Relaxed surfaces of Y3MgCu4 (R-3m)

Miller indices refer to the conventional cell with roughly a = 4.8 Å, c = 23.4 Å. A slab's termination, or an adsorbate's site, needn't be the most stable one. Unless it was free, the lattice is the bulk crystal's, which may come from another functional.

A (01-18) slab (16 Cu, 4 Mg and 12 Y atoms), relaxed in r2SCAN with the first 16 atoms held:
32
Lattice="4.794 0 0 0 13.5724 0 0 0 22.7034" pbc="T T F"
Cu 0 1.688 10.112
Cu 0 8.484 10.125
Y 2.397 13.521 10.052
Y 2.397 3.412 10.151
Cu 0 5.137 10.19
Mg 2.397 10.199 10.151
Cu 0 11.914 10.177
Y 2.397 6.876 10.25
Cu 2.397 5.097 12.526
Y 0 10.135 12.453
Cu 2.397 11.874 12.513
Y 0 0.026 12.552
Cu 2.397 1.75 12.592
Mg 0 6.812 12.552
Cu 2.397 8.527 12.579
Y 0 3.489 12.652
Y 0 3.345 7.71
Y 0 6.813 7.702
Y 0 10.253 7.846
Cu 2.397 1.633 7.914
Cu 2.397 11.884 7.932
Mg 0 13.569 7.886
Cu 2.397 5.104 7.965
Cu 2.397 8.595 8.031
Cu 0 8.416 14.672
Cu 0 11.906 14.739
Cu 0 1.806 14.79
Mg 2.397 3.442 14.818
Cu 0 5.127 14.772
Y 2.397 6.758 14.857
Y 2.397 0.093 14.994
Y 2.397 10.198 15.001

A (01-18) slab (16 Cu, 4 Mg and 12 Y atoms), relaxed in r2SCAN with the first 16 atoms held:
32
Lattice="4.794 0 0 0 13.5724 0 0 0 22.7034" pbc="T T F"
Y 0 3.345 6.46
Y 0 6.813 6.452
Y 0 10.253 6.596
Mg 0 13.569 6.636
Cu 2.397 1.633 6.664
Cu 2.397 5.104 6.715
Cu 2.397 11.884 6.682
Cu 2.397 8.595 6.781
Y 2.397 13.521 8.802
Cu 0 1.688 8.862
Y 2.397 3.412 8.901
Cu 0 5.137 8.94
Cu 0 8.484 8.875
Mg 2.397 10.199 8.901
Cu 0 11.914 8.927
Y 2.397 6.876 9
Y 0 10.097 11.22
Y 0 0.033 11.349
Y 0 3.479 11.303
Mg 0 6.77 11.279
Cu 2.397 1.637 11.404
Cu 2.397 5.205 11.36
Cu 2.397 8.424 11.593
Cu 2.397 11.909 11.654
Cu 0 8.353 13.428
Cu 0 1.875 13.525
Mg 2.397 3.424 13.496
Cu 0 5.054 13.482
Cu 0 11.881 13.49
Y 2.397 6.691 13.755
Y 2.397 0.119 13.873
Y 2.397 10.155 13.873

A (01-18) slab with F added as an adsorbate (32 Cu, 1 F, 8 Mg and 24 Y atoms), relaxed in r2SCAN with the first 32 atoms held:
65
Lattice="9.588 0 0 0 13.5724 0 0 0 22.7034" pbc="T T F"
Y 0 3.345 6.46
Y 4.794 3.345 6.46
Y 0 6.813 6.452
Y 4.794 6.813 6.452
Y 0 10.253 6.596
Y 4.794 10.253 6.596
Mg 0 13.569 6.636
Mg 4.794 13.569 6.636
Cu 2.397 1.633 6.664
Cu 7.191 1.633 6.664
Cu 2.397 5.104 6.715
Cu 7.191 5.104 6.715
Cu 2.397 11.884 6.682
Cu 7.191 11.884 6.682
Cu 2.397 8.595 6.781
Cu 7.191 8.595 6.781
Y 2.397 13.521 8.802
Y 7.191 13.521 8.802
Cu 0 1.688 8.862
Cu 4.794 1.688 8.862
Y 2.397 3.412 8.901
Y 7.191 3.412 8.901
Cu 0 5.137 8.94
Cu 4.794 5.137 8.94
Cu 0 8.484 8.875
Cu 4.794 8.484 8.875
Mg 2.397 10.199 8.901
Mg 7.191 10.199 8.901
Cu 0 11.914 8.927
Cu 4.794 11.914 8.927
Y 2.397 6.876 9
Y 7.191 6.876 9
Mg 0.004 6.824 11.202
Mg 4.79 6.774 11.18
Y 4.784 10.042 11.245
Y 0.008 10.091 11.182
Y 4.767 -0.001 11.309
Y 4.789 3.461 11.319
Cu 2.49 5.212 11.31
Cu 7.09 5.224 11.318
Y 0.027 0.057 11.351
Cu 2.415 1.645 11.421
Cu 7.163 1.615 11.391
Y 0.006 3.593 11.446
Cu 7.206 8.326 11.619
Cu 2.379 8.353 11.641
Cu 7.192 11.888 11.626
Cu 2.388 11.868 11.723
Cu 4.818 5.323 13.4
Cu 4.793 8.057 13.421
Cu 0.04 8.482 13.401
Cu 9.486 11.766 13.362
Cu 4.923 11.908 13.395
Cu 4.786 1.654 13.494
Mg 7.049 3.345 13.531
Cu 0.038 1.872 13.633
Mg 2.551 3.324 13.569
Y 7.475 6.547 13.749
Y 2.166 6.551 13.739
Y 7.244 0.08 13.839
Y 7.132 10.063 13.836
Y 2.469 10.142 13.988
Y 2.365 13.56 14.016
Cu 0.01 4.347 14.054
F 2.388 11.844 15.37

A (01-18) slab with F added as an adsorbate (32 Cu, 1 F, 8 Mg and 24 Y atoms), relaxed in r2SCAN with the first 32 atoms held:
65
Lattice="9.588 0 0 0 13.5724 0 0 0 22.7034" pbc="T T F"
Y 0 3.345 6.46
Y 4.794 3.345 6.46
Y 0 6.813 6.452
Y 4.794 6.813 6.452
Y 0 10.253 6.596
Y 4.794 10.253 6.596
Mg 0 13.569 6.636
Mg 4.794 13.569 6.636
Cu 2.397 1.633 6.664
Cu 7.191 1.633 6.664
Cu 2.397 5.104 6.715
Cu 7.191 5.104 6.715
Cu 2.397 11.884 6.682
Cu 7.191 11.884 6.682
Cu 2.397 8.595 6.781
Cu 7.191 8.595 6.781
Y 2.397 13.521 8.802
Y 7.191 13.521 8.802
Cu 0 1.688 8.862
Cu 4.794 1.688 8.862
Y 2.397 3.412 8.901
Y 7.191 3.412 8.901
Cu 0 5.137 8.94
Cu 4.794 5.137 8.94
Cu 0 8.484 8.875
Cu 4.794 8.484 8.875
Mg 2.397 10.199 8.901
Mg 7.191 10.199 8.901
Cu 0 11.914 8.927
Cu 4.794 11.914 8.927
Y 2.397 6.876 9
Y 7.191 6.876 9
Mg 9.584 6.783 11.208
Y 0.003 10.074 11.237
Y 4.792 10.111 11.199
Y 0.038 3.485 11.317
Y 4.751 3.556 11.346
Cu 2.328 5.21 11.322
Cu 7.254 5.208 11.314
Mg 4.801 6.802 11.254
Y 0.035 13.57 11.315
Y 4.755 0.053 11.37
Cu 7.207 1.597 11.389
Cu 2.374 1.704 11.551
Cu 2.413 8.41 11.604
Cu 7.177 8.397 11.581
Cu 7.186 11.923 11.617
Cu 2.405 11.861 11.674
Cu 9.473 1.708 13.414
Cu 0.015 5.263 13.423
Cu 0.015 8.152 13.418
Cu 4.794 8.474 13.417
Cu 4.915 1.977 13.521
Mg 7.301 3.398 13.493
Cu 4.768 11.803 13.474
Cu 0.004 11.93 13.492
Y 2.566 6.623 13.73
Y 7.048 6.635 13.722
Mg 2.285 3.325 13.799
Cu 4.808 4.612 13.811
Y 7.247 10.129 13.843
Y 7.142 0.062 13.858
Y 2.338 10.122 13.873
Y 2.414 0.163 14.015
F 2.315 1.937 15.216

A (01-18) slab (32 Cu, 8 Mg and 24 Y atoms), relaxed in r2SCAN with the first 32 atoms held:
64
Lattice="9.588 0 0 0 13.5724 0 0 0 22.7034" pbc="T T F"
Y 0 3.345 6.46
Y 4.794 3.345 6.46
Y 0 6.813 6.452
Y 4.794 6.813 6.452
Y 0 10.253 6.596
Y 4.794 10.253 6.596
Mg 0 13.569 6.636
Mg 4.794 13.569 6.636
Cu 2.397 1.633 6.664
Cu 7.191 1.633 6.664
Cu 2.397 5.104 6.715
Cu 7.191 5.104 6.715
Cu 2.397 11.884 6.682
Cu 7.191 11.884 6.682
Cu 2.397 8.595 6.781
Cu 7.191 8.595 6.781
Y 2.397 13.521 8.802
Y 7.191 13.521 8.802
Cu 0 1.688 8.862
Cu 4.794 1.688 8.862
Y 2.397 3.412 8.901
Y 7.191 3.412 8.901
Cu 0 5.137 8.94
Cu 4.794 5.137 8.94
Cu 0 8.484 8.875
Cu 4.794 8.484 8.875
Mg 2.397 10.199 8.901
Mg 7.191 10.199 8.901
Cu 0 11.914 8.927
Cu 4.794 11.914 8.927
Y 2.397 6.876 9
Y 7.191 6.876 9
Mg 0 6.83 11.201
Mg 4.795 6.776 11.179
Y 0.003 10.103 11.189
Y 4.79 10.056 11.243
Y 4.792 3.457 11.315
Cu 2.494 5.217 11.313
Cu 7.092 5.209 11.306
Y 4.795 13.558 11.324
Y -0.001 0.046 11.357
Cu 2.418 1.613 11.399
Cu 7.169 1.616 11.406
Y 0 3.594 11.437
Cu 2.383 8.356 11.619
Cu 7.205 8.372 11.609
Cu 2.389 11.888 11.653
Cu 7.197 11.881 11.655
Cu 4.787 5.315 13.396
Cu 4.785 8.063 13.411
Cu 9.586 8.478 13.409
Cu 4.793 1.684 13.497
Mg 2.536 3.347 13.543
Mg 7.049 3.35 13.544
Cu 0 11.779 13.464
Cu 4.795 11.911 13.504
Cu 0.002 1.894 13.624
Y 2.146 6.564 13.737
Y 7.429 6.567 13.723
Y 2.359 0.063 13.874
Y 7.23 0.062 13.871
Y 2.456 10.096 13.861
Y 7.128 10.094 13.859
Cu 9.584 4.383 14.036

A (11-20) slab (16 Cu, 4 Mg and 12 Y atoms), relaxed in r2SCAN with the first 16 atoms held:
32
Lattice="8.3245 0 0 -2.7608 7.831 0 0 0 22.491" pbc="T T F"
Mg 4.162 0 10.047
Cu 6.894 0.963 10.047
Y 1.506 1.998 10.047
Cu 4.198 2.947 10.047
Y -1.38 3.916 10.047
Cu 1.366 4.884 10.047
Y 4.058 5.833 10.047
Cu -1.33 6.868 10.047
Y 0 0 12.444
Cu 2.746 0.968 12.444
Y 5.438 1.917 12.444
Cu 0.05 2.953 12.444
Mg 2.782 3.916 12.444
Cu 5.513 4.878 12.444
Y 0.125 5.914 12.444
Cu 2.817 6.863 12.444
Y 0 0 7.607
Y 5.448 1.941 7.661
Y 0.116 5.89 7.661
Cu -0.002 2.929 7.843
Mg 2.782 3.916 7.778
Cu 5.565 4.903 7.843
Cu 2.779 0.919 7.867
Cu 2.785 6.912 7.867
Cu 6.946 0.987 14.648
Cu 4.165 2.997 14.624
Cu 1.398 4.834 14.624
Cu -1.382 6.844 14.648
Mg 4.162 0 14.713
Y 1.497 1.975 14.83
Y 4.067 5.856 14.83
Y -1.38 3.916 14.884

A (11-20) slab (16 Cu, 4 Mg and 12 Y atoms), relaxed in r2SCAN with the first 16 atoms held:
32
Lattice="8.3245 0 0 -2.7608 7.831 0 0 0 22.491" pbc="T T F"
Y 0 0 6.357
Y 5.448 1.941 6.411
Y 0.116 5.89 6.411
Mg 2.782 3.916 6.528
Cu 2.779 0.919 6.617
Cu -0.002 2.929 6.593
Cu 5.565 4.903 6.593
Cu 2.785 6.912 6.617
Mg 4.162 0 8.797
Cu 6.894 0.963 8.797
Y 1.506 1.998 8.797
Cu 4.198 2.947 8.797
Y -1.38 3.916 8.797
Cu 1.366 4.884 8.797
Y 4.058 5.833 8.797
Cu -1.33 6.868 8.797
Y 0 0 11.178
Y 5.468 1.923 11.175
Mg 2.782 3.916 11.164
Y 0.096 5.908 11.175
Cu 2.715 1.031 11.303
Cu 2.849 6.8 11.303
Cu -0.009 2.979 11.449
Cu 5.573 4.852 11.449
Cu 4.173 3.008 13.335
Cu 1.391 4.823 13.335
Cu 6.986 0.995 13.387
Cu -1.422 6.836 13.387
Mg 4.162 0 13.451
Y 1.516 1.97 13.661
Y 4.048 5.861 13.661
Y -1.38 3.916 13.767

A (11-20) slab with F added as an adsorbate (16 Cu, 1 F, 4 Mg and 12 Y atoms), relaxed in r2SCAN with the first 16 atoms held:
33
Lattice="-2.7608 7.831 0 -8.3245 0 0 0 0 22.491" pbc="T T F"
Y 0 0 6.357
Y -2.877 1.941 6.411
Y -8.208 5.89 6.411
Mg -5.543 3.916 6.528
Cu -5.546 0.919 6.617
Cu -8.326 2.929 6.593
Cu -2.759 4.903 6.593
Cu -5.54 6.912 6.617
Mg -4.162 0 8.797
Cu -1.431 0.963 8.797
Y -6.819 1.998 8.797
Cu -4.127 2.947 8.797
Y -1.38 3.916 8.797
Cu -6.959 4.884 8.797
Y -4.267 5.833 8.797
Cu -9.654 6.868 8.797
Y -2.835 1.912 11.147
Mg -5.568 3.941 11.144
Y -8.232 5.893 11.159
Y -2.771 7.819 11.184
Cu -5.618 1.047 11.324
Cu -5.473 6.778 11.328
Cu -8.354 2.965 11.459
Cu -2.79 4.843 11.5
Cu -4.247 2.933 13.169
Cu -6.948 4.834 13.325
Cu -9.597 6.915 13.299
Mg -4.141 0.011 13.435
Cu -1.378 1.013 13.375
Y -6.863 1.975 13.671
Y -4.229 5.851 13.786
Y -1.449 3.951 13.87
F -2.853 4.942 15.237

A (11-20) slab with F added as an adsorbate (16 Cu, 1 F, 4 Mg and 12 Y atoms), relaxed in r2SCAN with the first 16 atoms held:
33
Lattice="-2.7608 7.831 0 -8.3245 0 0 0 0 22.491" pbc="T T F"
Y 0 0 6.357
Y -2.877 1.941 6.411
Y -8.208 5.89 6.411
Mg -5.543 3.916 6.528
Cu -5.546 0.919 6.617
Cu -8.326 2.929 6.593
Cu -2.759 4.903 6.593
Cu -5.54 6.912 6.617
Mg -4.162 0 8.797
Cu -1.431 0.963 8.797
Y -6.819 1.998 8.797
Cu -4.127 2.947 8.797
Y -1.38 3.916 8.797
Cu -6.959 4.884 8.797
Y -4.267 5.833 8.797
Cu -9.654 6.868 8.797
Mg -5.511 3.922 11.114
Y -2.776 7.811 11.15
Y -2.872 1.921 11.171
Y -8.235 5.929 11.172
Cu -5.588 0.998 11.315
Cu -5.502 6.824 11.336
Cu -8.329 2.974 11.437
Cu -2.771 4.854 11.434
Cu -6.916 4.65 13.202
Cu -1.231 1.088 13.301
Cu -4.192 3.06 13.312
Cu -9.776 6.839 13.378
Mg -6.859 7.825 13.612
Y -6.793 1.914 13.657
Y -1.396 3.938 13.74
Y -4.35 5.935 13.775
F -5.749 7.019 15.008
